Relaxed structures from a DFT study of the coincidence interface of B20 CoSi(001) with O-terminated α-quartz SiO2(0001)

They can include metastable forms and reference structures, such as a clean host or a free molecule. Learned potentials proposed many of the starting structures, and made any amorphous part.

A slab (Co68O84Si103), relaxed in r2SCAN with the first 21 atoms held:
255
Lattice="8.7644 0 0 -4.3822 17.5288 0 0 0 31.2705" pbc="T T F"
Si 1.695 1.97 24.104
Si 6.077 4.474 24.104
Si 1.695 6.979 24.104
Si 6.077 9.483 24.104
Si 1.695 11.987 24.104
Si -2.687 14.491 24.104
Si 1.695 16.995 24.104
O 1.939 0.484 24.743
O 6.322 2.988 24.743
O 1.939 5.492 24.743
O 6.322 7.996 24.743
O 1.939 10.5 24.743
O -2.443 13.004 24.743
O 1.939 15.508 24.743
O 5.561 0.484 25.271
O 1.179 2.988 25.271
O 5.561 5.492 25.271
O 1.179 7.996 25.271
O 5.561 10.5 25.271
O 1.179 13.004 25.271
O -3.204 15.508 25.271
Si 1.8 2.531 6.408
Si 6.186 2.53 6.399
Si 1.789 6.916 6.432
Si 6.172 6.922 6.428
Si -2.592 11.29 6.429
Si 1.791 11.285 6.428
Si -2.58 15.669 6.423
Si 1.805 15.669 6.417
Co 0.997 0.341 6.456
Co 5.38 0.342 6.452
Co 0.985 4.737 6.463
Co 5.368 4.738 6.46
Co 0.978 9.107 6.476
Co 5.36 9.112 6.477
Co 0.992 13.486 6.47
Co 5.373 13.49 6.472
Si 3.191 0.402 7.024
Si 7.574 0.405 7.024
Si -1.2 4.798 7.024
Si 3.179 4.797 7.023
Si -1.21 9.171 7.046
Si 3.173 9.172 7.049
Si -1.197 13.55 7.039
Si 3.186 13.551 7.042
Co -0.351 2.562 7.243
Co 4.032 2.563 7.233
Co -0.365 6.948 7.272
Co 4.016 6.949 7.269
Co -0.363 11.322 7.264
Co 4.021 11.323 7.265
Co -0.348 15.7 7.253
Co 4.032 15.702 7.257
Si 1.013 1.242 8.54
Si 5.402 1.244 8.532
Co 1.881 3.476 8.529
Co 6.277 3.481 8.517
Co 1.885 12.23 8.546
Co -2.486 16.614 8.542
Co 1.904 16.617 8.539
Si 1 5.629 8.562
Si 5.386 5.638 8.55
Co 1.876 7.853 8.56
Co 6.259 7.858 8.561
Si 0.99 9.999 8.564
Si 5.38 10.009 8.569
Co -2.5 12.237 8.551
Si -3.37 14.386 8.567
Si 1.019 14.393 8.555
Si 4.021 3.467 9.315
Co 3.145 1.292 9.391
Co 7.541 1.296 9.407
Si -0.352 3.454 9.351
Co -1.249 5.687 9.423
Co 3.127 5.698 9.431
Si -0.375 7.829 9.385
Si 4.011 7.827 9.386
Co -1.256 10.061 9.435
Co 3.128 10.054 9.426
Si -0.37 12.212 9.365
Si 4.02 12.213 9.372
Co -1.234 14.444 9.432
Co 3.153 14.446 9.423
Si -0.345 16.589 9.354
Si 4.035 16.59 9.364
Co 0.971 0.376 10.695
Co 5.38 0.378 10.678
Si 6.244 2.643 10.699
Co 0.961 4.761 10.72
Co 5.319 4.786 10.682
Co 0.925 9.14 10.729
Co 5.305 9.146 10.723
Si 1.806 11.361 10.738
Co 0.949 13.539 10.697
Co 5.354 13.524 10.734
Si 1.837 2.612 10.754
Si 1.824 7.01 10.807
Si 6.201 7.008 10.794
Si -2.561 11.375 10.783
Si -2.542 15.755 10.771
Si 1.869 15.782 10.784
Si 3.241 0.414 11.526
Co 4.083 2.602 11.486
Si 7.63 0.447 11.592
Co -0.293 2.571 11.618
Si -1.17 4.848 11.562
Si 3.183 4.827 11.558
Co -0.323 7.006 11.646
Si -1.207 9.211 11.605
Si 3.167 9.195 11.592
Co 4.067 11.322 11.593
Co -0.337 11.374 11.594
Si -1.189 13.593 11.607
Si 3.23 13.607 11.574
Co -0.28 15.716 11.607
Co 4.092 15.74 11.626
Co 4.07 7.001 11.685
Si 5.451 1.337 12.843
Co 6.261 3.513 12.787
Co 1.864 12.266 12.78
Co 1.834 3.496 12.939
Co 1.843 7.878 12.933
Co 6.213 7.902 12.882
Si 1.05 14.391 12.936
Co -2.449 16.632 12.859
Co 1.976 16.711 12.935
Si 1.019 1.201 13.003
Si 5.385 5.646 13.037
Si 0.983 5.667 12.997
Si 0.937 9.987 13.049
Co -2.535 12.291 12.989
Si -3.366 14.497 13.099
Si 5.315 10.01 13.159
Co 3.233 1.359 13.604
Si 4.11 3.516 13.563
Co 3.123 5.619 13.666
Co -1.229 5.669 13.7
Co -1.223 10.115 13.673
Co 3.072 10.193 13.714
Si -0.215 12.296 13.736
Si 3.978 12.27 13.673
Co 7.623 1.418 13.818
Si -0.387 3.538 13.774
Co -1.164 14.422 13.836
Co 3.238 14.495 13.773
Si -0.275 16.667 13.788
Si -0.469 7.894 13.953
Si 3.962 8.004 13.955
Si 4.174 16.667 14.007
Co 5.408 0.737 14.919
Co 1.157 15.283 14.927
Co 1.188 2.041 15.104
Si 1.962 4.119 15.243
Si -2.459 12.703 15.157
O -0.696 6.826 15.346
O 4.26 7.573 15.539
O 4.526 16.907 15.645
Si 3.13 0.954 15.711
O 7.099 1.194 15.651
Si 2.289 10.091 15.668
O 2.883 14.49 15.666
Co -0.497 13.244 15.938
O 4.916 12.795 16.007
O 3.372 4.178 16.099
O -1.528 11.552 16.063
O 0.885 4.887 16.196
O 0.751 10.208 16.184
O 4.471 1.734 16.411
O 0.174 14.891 16.426
O -1.485 17.102 16.518
Si 8.174 0.458 16.635
Si -0.156 6.023 16.706
Si 3.723 13.653 16.771
O 3.052 9.483 16.931
Si 4.041 8.189 17.04
Si -0.412 10.884 17.08
O 0.527 1.611 17.173
Si 4.03 3.149 17.171
Si -0.638 15.982 17.343
O 0.659 7.126 17.534
O 2.792 12.512 17.474
O -1.3 5.29 17.587
O 5.426 8.734 17.622
O 0.234 12.233 17.724
O 5.246 3.951 17.754
O 4.47 14.55 17.868
O 3.069 17.278 17.86
O 3.277 7.132 17.97
O 2.867 2.57 18.106
O -1.09 9.9 18.099
O -1.698 15.097 18.116
O 0.465 16.765 18.177
Si 1.455 1.954 18.604
Si 1.645 12.343 18.628
Si 6.345 4.732 18.66
Si 1.814 7.05 18.695
Si 6.289 9.416 18.821
Si -3.017 14.58 18.883
Si 1.825 17.234 18.916
O 1.683 0.526 19.286
O 5.968 1.192 19.427
O 1.737 5.601 19.37
O 5.688 5.963 19.439
O 1.826 10.966 19.419
O -2.639 13.108 19.369
O 5.528 10.64 19.524
O 1.493 13.683 19.452
O 0.896 3.096 19.582
O 1.536 8.33 19.608
O 6.789 3.619 19.724
O -2.076 8.305 19.873
O -3.365 15.602 20.045
O 2.175 16.156 20.029
Si 6.089 2.377 20.531
Si 1.357 4.438 20.453
Si 1.589 9.703 20.472
Si -2.958 11.951 20.471
Si 5.913 7.082 20.607
Si -2.986 17.077 20.59
Si 1.59 14.78 20.66
O 4.594 2.646 21.055
O 4.457 7.53 21.12
O 0.058 4.911 21.241
O 0.182 9.944 21.194
O 4.455 12.37 21.226
O 0.095 15.021 21.193
O 0.069 0.103 21.259
O 2.635 4.229 21.394
O -1.668 11.759 21.403
O 2.82 9.569 21.483
O -1.657 16.988 21.485
O 7.051 1.971 21.721
O 6.923 6.633 21.741
O 2.665 14.273 21.704
Si 3.794 3.446 22.252
Si 3.79 8.511 22.267
Si -0.565 10.92 22.285
Si -0.606 16.02 22.299
Si 8.15 1.017 22.414
Si -0.591 5.847 22.404
Si 3.822 13.361 22.372
O 0.55 1.967 22.945
O 4.922 4.41 22.901
O 0.539 6.855 22.922
O 4.98 9.388 22.883
O 0.575 11.9 22.874
O 4.977 14.338 22.89
O 0.583 16.93 22.883
O 3.051 2.495 23.312
O 2.981 7.599 23.301
O -1.33 10.042 23.377
O -1.373 15.114 23.363
O 7.451 0.036 23.455
O 7.516 4.91 23.512
O 3.111 12.457 23.473

A slab (Co65O84Si100), relaxed in r2SCAN with the first 21 atoms held:
249
Lattice="8.7644 0 0 -4.3822 17.5288 0 0 0 31.2705" pbc="T T F"
Si 1.695 1.97 24.104
Si 6.077 4.474 24.104
Si 1.695 6.979 24.104
Si 6.077 9.483 24.104
Si 1.695 11.987 24.104
Si -2.687 14.491 24.104
Si 1.695 16.995 24.104
O 1.939 0.484 24.743
O 6.322 2.988 24.743
O 1.939 5.492 24.743
O 6.322 7.996 24.743
O 1.939 10.5 24.743
O -2.443 13.004 24.743
O 1.939 15.508 24.743
O 5.561 0.484 25.271
O 1.179 2.988 25.271
O 5.561 5.492 25.271
O 1.179 7.996 25.271
O 5.561 10.5 25.271
O 1.179 13.004 25.271
O -3.204 15.508 25.271
Si 1.597 3.481 6.622
Si 5.98 3.484 6.62
Si 1.585 7.904 6.631
Si 5.968 7.904 6.629
Co 0.79 1.293 6.706
Co 5.17 1.292 6.698
Co 0.786 5.703 6.662
Co 5.168 5.702 6.661
Co 0.774 10.115 6.722
Co 5.156 10.12 6.722
Si -2.796 12.292 6.716
Si 1.585 12.292 6.715
Si -2.788 16.632 6.701
Si 1.591 16.631 6.693
Co -3.606 14.466 6.779
Co 0.774 14.465 6.77
Si -1.401 5.764 7.227
Si 2.981 5.763 7.227
Si 2.985 1.36 7.279
Si 7.364 1.364 7.262
Si -1.412 10.169 7.282
Si 2.969 10.17 7.278
Si -1.41 14.531 7.333
Si 2.966 14.531 7.322
Co 3.826 3.521 7.447
Co -0.554 3.523 7.452
Co -0.566 7.931 7.463
Co 3.814 7.928 7.46
Co -0.56 16.67 7.542
Co 3.822 16.673 7.534
Co -0.572 12.315 7.556
Co 3.81 12.318 7.56
Co 1.694 4.436 8.73
Co 6.077 4.434 8.734
Si 0.804 6.597 8.744
Si 5.182 6.59 8.74
Co 1.698 0.061 8.816
Co 6.085 0.058 8.805
Si 0.814 2.213 8.776
Si 5.191 2.212 8.762
Co 1.679 8.83 8.762
Co 6.049 8.834 8.757
Si 0.8 10.995 8.826
Si 5.181 10.998 8.826
Co -2.683 13.221 8.859
Co 1.694 13.212 8.861
Si -3.574 15.376 8.863
Si 0.808 15.373 8.856
Si -0.558 4.42 9.548
Si 3.827 4.407 9.544
Si 8.204 0.036 9.645
Co 7.329 2.278 9.622
Co -1.45 6.645 9.595
Co 2.935 6.651 9.612
Si -0.579 8.811 9.568
Si 3.808 8.798 9.568
Si 3.82 0.032 9.659
Co 2.957 2.249 9.651
Co -1.456 11.057 9.701
Co 2.914 11.061 9.692
Si -0.54 13.174 9.687
Si 3.823 13.196 9.675
Co -1.433 15.439 9.738
Co 2.942 15.444 9.703
Co 0.723 1.373 10.921
Co 5.172 1.352 10.895
Si 1.638 3.559 10.947
Co 0.763 5.725 10.889
Co 5.142 5.723 10.882
Si 5.984 7.958 10.925
Co 0.732 10.093 10.928
Co 5.076 10.104 10.945
Si 6.036 3.554 10.994
Si 1.608 7.95 10.979
Co 0.766 14.513 10.988
Co 5.118 14.537 11.013
Si -2.759 12.363 11.094
Si -2.75 16.762 11.062
Si 1.657 16.792 11.115
Si 1.613 12.306 11.22
Co 3.89 3.566 11.735
Si 2.984 5.76 11.734
Si 2.922 10.066 11.734
Si 7.354 1.378 11.811
Co -0.471 3.593 11.783
Si -1.366 5.805 11.753
Co -0.54 7.92 11.77
Co 3.83 7.87 11.842
Si -1.376 10.179 11.822
Si -1.349 14.508 11.808
Si 2.904 14.548 11.787
Si 3.135 1.432 11.895
Co 3.858 12.348 11.893
Co 3.87 16.753 11.949
Co -0.521 12.297 11.969
Co -0.455 16.727 11.968
Co 1.65 0.247 13.044
Co 6.116 4.512 13.03
Co 5.971 8.79 13.005
Co 1.655 4.479 13.076
Si 0.754 6.613 13.22
Si 5.24 6.59 13.153
Co 1.647 8.724 13.213
Co -2.724 13.299 13.174
Si 0.755 2.293 13.348
Si 5.025 10.879 13.27
Co 1.689 15.928 13.276
Co 5.386 0.726 13.436
Co 1.729 13.281 13.419
Si -2.795 15.599 13.595
Co 7.197 2.46 13.709
Si 3.977 4.495 13.74
Co 2.706 10.98 13.699
Co 3.893 14.845 13.672
Si -0.596 8.908 13.85
Co -0.563 15.073 13.848
Co 3.048 2.352 13.929
Si 3.841 8.812 13.947
Co -1.656 10.913 13.902
Si -0.55 4.551 14.026
Co 2.918 6.512 14.013
Co -1.386 6.794 13.98
Si 3.176 17.481 14.04
Si -0.483 12.845 14.183
Si 3.881 12.77 14.395
Si -0.942 17.483 14.356
Si 1.855 4.959 15.232
Si 1.618 9.857 15.241
Si 1.639 14.664 15.152
Si 5.663 1.955 15.264
O 3.972 7.901 15.382
O 8.222 0.057 15.549
O -1.028 12.042 15.59
O 0.19 4.803 15.712
O 4.233 2.573 15.819
O -1.586 6.676 15.826
O 0.13 14.996 15.828
O 0.173 9.865 16.019
O 4.242 12.629 15.983
O -1.236 17.164 15.962
O 2.542 14.573 16.495
O 6.6 1.795 16.598
O 2.536 4.39 16.566
O 2.529 9.6 16.567
Si -0.643 5.872 16.815
Si 7.937 0.885 16.943
Si 3.643 8.485 16.916
Si -0.502 11.094 16.857
Si -0.516 16.07 16.935
Si 3.672 3.396 17.149
Si 3.675 13.6 17.165
O 0.438 1.767 17.425
O 0.543 6.727 17.48
O 4.918 9.213 17.517
O 0.584 11.985 17.615
O 4.859 4.26 17.739
O 4.848 14.535 17.694
O 0.662 16.85 17.663
O 3.049 7.325 17.843
O -1.592 10.405 17.782
O 7.403 4.894 17.851
O -1.451 15.232 17.916
O 2.966 2.334 18.089
O 3.171 17.385 18.108
O 3.04 12.655 18.281
Si 6.014 9.634 18.64
Si 1.504 1.924 18.681
Si 1.68 6.924 18.65
Si 6.106 4.513 18.758
Si -2.7 14.605 18.765
Si 1.781 16.972 18.841
Si 1.65 12.065 18.862
O -2.389 13.128 19.315
O 1.739 0.502 19.362
O 1.924 5.518 19.367
O 6.467 8.276 19.377
O 1.896 10.59 19.412
O 6.395 3.137 19.514
O 1.97 15.527 19.49
O 1.036 3.076 19.694
O 5.726 5.757 19.677
O 1.235 8.09 19.652
O 5.452 10.7 19.689
O 5.695 0.603 19.833
O 1.072 13.088 19.943
O -3.123 15.559 19.967
Si 1.415 4.449 20.499
Si 5.962 7.154 20.475
Si 1.465 9.464 20.51
Si -2.91 12.075 20.472
Si 5.893 2.023 20.599
Si 1.414 14.515 20.643
Si -2.962 17.034 20.61
O 4.546 7.559 21.117
O 4.47 2.457 21.189
O 0.059 4.991 21.16
O 0.08 9.918 21.182
O 4.498 12.597 21.155
O 0.019 15.086 21.187
O -4.363 17.48 21.242
O 2.633 4.265 21.52
O -1.636 6.961 21.549
O 2.672 9.318 21.542
O -1.687 11.834 21.481
O -1.72 17.026 21.627
O 7.054 1.899 21.685
O 2.604 14.375 21.698
Si 3.779 3.421 22.319
Si -0.591 5.969 22.304
Si 3.807 8.431 22.3
Si -0.589 10.932 22.287
Si 3.784 13.464 22.348
Si -0.629 16.048 22.341
Si 8.164 0.947 22.38
O 0.59 1.89 22.893
O 4.931 4.38 22.903
O 0.584 6.884 22.895
O 4.935 9.393 22.916
O 0.572 11.874 22.886
O 4.931 14.421 22.93
O 0.578 16.948 22.9
O 3.068 2.514 23.425
O 7.41 5.054 23.371
O 3.067 7.488 23.364
O -1.341 10.046 23.386
O 3.082 12.485 23.404
O -1.348 15.095 23.405
O 7.463 0.025 23.476

A slab (Co65O84Si100), relaxed in r2SCAN with the first 21 atoms held:
249
Lattice="8.7644 0 0 -4.3822 17.5288 0 0 0 31.2705" pbc="T T F"
Si 1.695 1.97 24.104
Si 6.077 4.474 24.104
Si 1.695 6.979 24.104
Si 6.077 9.483 24.104
Si 1.695 11.987 24.104
Si -2.687 14.491 24.104
Si 1.695 16.995 24.104
O 1.939 0.484 24.743
O 6.322 2.988 24.743
O 1.939 5.492 24.743
O 6.322 7.996 24.743
O 1.939 10.5 24.743
O -2.443 13.004 24.743
O 1.939 15.508 24.743
O 5.561 0.484 25.271
O 1.179 2.988 25.271
O 5.561 5.492 25.271
O 1.179 7.996 25.271
O 5.561 10.5 25.271
O 1.179 13.004 25.271
O -3.204 15.508 25.271
Si 1.581 3.27 6.69
Si 5.971 3.273 6.692
Co 0.78 5.486 6.719
Co 5.163 5.485 6.721
Si 1.58 7.684 6.676
Si 5.961 7.684 6.673
Co 5.144 9.899 6.75
Si -2.816 12.076 6.73
Si 1.572 12.082 6.739
Si -2.814 16.432 6.746
Co 0.765 1.091 6.762
Co 5.155 1.09 6.772
Co 0.766 9.896 6.751
Co 0.761 14.265 6.807
Co 5.135 14.264 6.799
Si 1.576 16.433 6.757
Si 2.964 1.156 7.328
Si 7.346 1.159 7.342
Si 7.358 5.548 7.29
Si 2.975 5.551 7.285
Si -1.422 9.952 7.306
Si 2.959 9.955 7.31
Si -1.429 14.326 7.357
Si 2.95 14.328 7.372
Co -0.567 3.31 7.532
Co 3.816 3.313 7.513
Co -0.571 7.711 7.505
Co 3.809 7.713 7.51
Co -0.585 12.104 7.567
Co 3.793 12.107 7.586
Co -0.578 16.465 7.59
Co 3.796 16.468 7.607
Si 0.792 1.998 8.848
Si 5.183 2.005 8.842
Co 1.681 4.231 8.793
Co 6.077 4.226 8.806
Si 0.8 6.388 8.802
Si 5.182 6.384 8.795
Co 1.678 8.621 8.8
Co 6.046 8.622 8.795
Si 0.79 10.786 8.845
Si 5.161 10.78 8.849
Co -2.714 13.005 8.859
Co 1.671 13.005 8.884
Si -3.606 15.16 8.892
Si 0.791 15.166 8.901
Co -2.715 17.384 8.857
Co 1.684 17.382 8.878
Si -0.56 4.204 9.637
Si 3.82 4.211 9.604
Si -0.58 8.596 9.601
Si 3.8 8.595 9.619
Co 2.936 2.055 9.689
Co 7.324 2.066 9.72
Co -1.448 6.43 9.656
Co 2.936 6.45 9.667
Co -1.461 10.838 9.711
Co 2.902 10.849 9.729
Si -0.574 12.969 9.699
Si 3.78 12.988 9.705
Co -1.469 15.203 9.75
Si -0.585 17.364 9.694
Si 3.795 17.365 9.724
Co 2.897 15.248 9.798
Co 5.158 5.525 10.942
Co 0.733 9.887 10.943
Co 0.713 1.167 11.017
Co 5.156 1.158 10.969
Si 1.634 3.368 11.005
Co 0.768 5.527 10.955
Si 1.629 7.764 11.029
Si 5.992 7.76 10.971
Co 5.067 9.897 10.979
Si -2.778 12.141 11.047
Co 0.756 14.27 11.018
Co 5.066 14.308 11.021
Si 6.023 3.355 11.053
Si -2.785 16.542 11.073
Si 1.606 12.103 11.223
Si 1.613 16.572 11.247
Co 3.885 3.364 11.781
Si -1.355 5.595 11.828
Si 3.005 5.58 11.789
Co -0.518 7.716 11.809
Si 2.908 9.924 11.826
Si -1.359 9.991 11.838
Si 3.071 1.242 11.895
Co -0.447 3.36 11.923
Co 3.846 7.7 11.912
Co 3.848 12.133 11.94
Si -1.335 14.334 11.884
Co -0.572 16.55 11.891
Si 7.33 1.262 11.969
Co -0.503 12.11 11.971
Si 2.925 14.39 11.957
Co 3.852 16.542 12.003
Co 6.018 8.613 13.035
Co 1.711 4.295 13.136
Co 6.142 4.273 13.097
Co -2.748 13.012 13.07
Co -2.668 17.444 13.106
Si 5.274 6.39 13.202
Si 0.795 6.434 13.263
Co 1.666 8.57 13.262
Si 5.111 10.731 13.301
Co 0.871 15.37 13.288
Si 0.953 2.038 13.411
Co 1.665 13.104 13.393
Si -3.55 15.147 13.375
Co 6.116 0.064 13.532
Si 4.012 4.299 13.783
Co 2.869 10.798 13.838
Si -0.576 8.717 13.867
Co -1.574 10.77 13.911
Co -1.43 15.159 13.894
Co 3.147 2.102 13.97
Co 7.526 2.26 14.027
Co -1.354 6.608 14.024
Si 3.901 8.681 13.999
Co 3.104 15.305 14.048
Si -0.486 4.391 14.105
Co 2.964 6.349 14.057
Si 3.922 13.04 14.11
Si -0.688 12.953 14.16
Si -0.589 17.29 14.213
Si 4.016 17.512 14.221
Si 5.745 1.577 15.157
Si 1.929 4.803 15.288
Si 1.602 9.656 15.263
Si 1.344 14.384 15.26
O 4.027 7.771 15.43
O -1.072 11.962 15.54
O 4.265 12.69 15.693
O -1.062 16.662 15.717
O 0.29 4.701 15.812
O 4.354 17.48 15.839
O 4.385 2.204 15.872
O -1.527 6.548 15.872
O 0.151 9.796 16.003
O 2.745 14.695 16.137
O 6.994 1.852 16.24
O 0.255 14.548 16.449
O 2.676 4.115 16.528
O 2.471 9.402 16.614
Si -0.528 11.041 16.811
Si -0.541 5.806 16.866
Si 3.679 8.381 16.943
Si 3.743 13.625 16.931
Si 8.173 0.935 17.001
Si -0.442 15.904 17.034
Si 3.853 3.18 17.129
O 0.585 1.883 17.548
O 0.64 6.714 17.472
O 4.9 9.217 17.509
O 5.039 4.122 17.606
O 0.559 11.908 17.58
O 4.919 14.477 17.574
O 0.641 16.944 17.616
O -1.608 10.368 17.758
O 3.158 7.22 17.909
O 7.53 4.884 17.969
O 2.987 12.701 17.99
O -1.499 15.389 18.102
O 7.499 0.071 18.159
O 3.157 2.239 18.202
Si 6.005 9.617 18.632
Si 6.161 4.483 18.746
Si 1.739 6.927 18.674
Si 1.681 12.095 18.749
Si 1.665 1.919 18.791
Si -2.758 14.618 18.78
Si 1.736 17.073 18.829
O -2.413 13.147 19.327
O 1.772 0.456 19.404
O 1.919 5.54 19.436
O 6.442 8.25 19.363
O 1.999 10.673 19.401
O 1.961 15.614 19.438
O 6.415 3.126 19.547
O 5.668 5.732 19.612
O 1.299 8.163 19.59
O 5.462 10.695 19.68
O 1.218 3.054 19.818
O 1.147 13.159 19.812
O 5.596 0.634 19.868
O -3.322 15.54 19.955
Si 5.937 7.112 20.445
Si 1.522 9.528 20.469
Si -2.907 12.068 20.469
Si 5.854 2.045 20.634
Si 1.45 4.475 20.577
Si 1.452 14.557 20.579
Si -3.014 16.986 20.626
O 4.537 7.531 21.114
O 0.125 9.96 21.135
O 4.43 2.524 21.187
O 0.051 4.949 21.191
O 4.498 12.575 21.156
O 0.055 15.064 21.178
O 4.374 17.513 21.248
O -1.65 6.903 21.505
O 2.705 9.339 21.521
O -1.676 11.833 21.467
O 2.64 4.38 21.637
O 2.646 14.397 21.626
O -1.763 16.916 21.627
O 7.001 1.897 21.731
Si -0.596 5.958 22.308
Si 3.812 8.427 22.289
Si -0.578 10.926 22.269
Si 3.789 13.474 22.328
Si -0.617 16.001 22.34
Si 8.147 0.965 22.398
Si 3.771 3.462 22.355
O 0.579 1.906 22.901
O 4.944 4.401 22.91
O 0.574 6.884 22.894
O 4.941 9.381 22.912
O 0.57 11.87 22.889
O 4.94 14.423 22.918
O 0.57 16.934 22.899
O 3.071 2.515 23.433
O 7.415 5.061 23.394
O 3.056 7.496 23.353
O -1.342 10.026 23.353
O 3.063 12.518 23.388
O -1.321 15.049 23.414
O 7.468 0.024 23.491
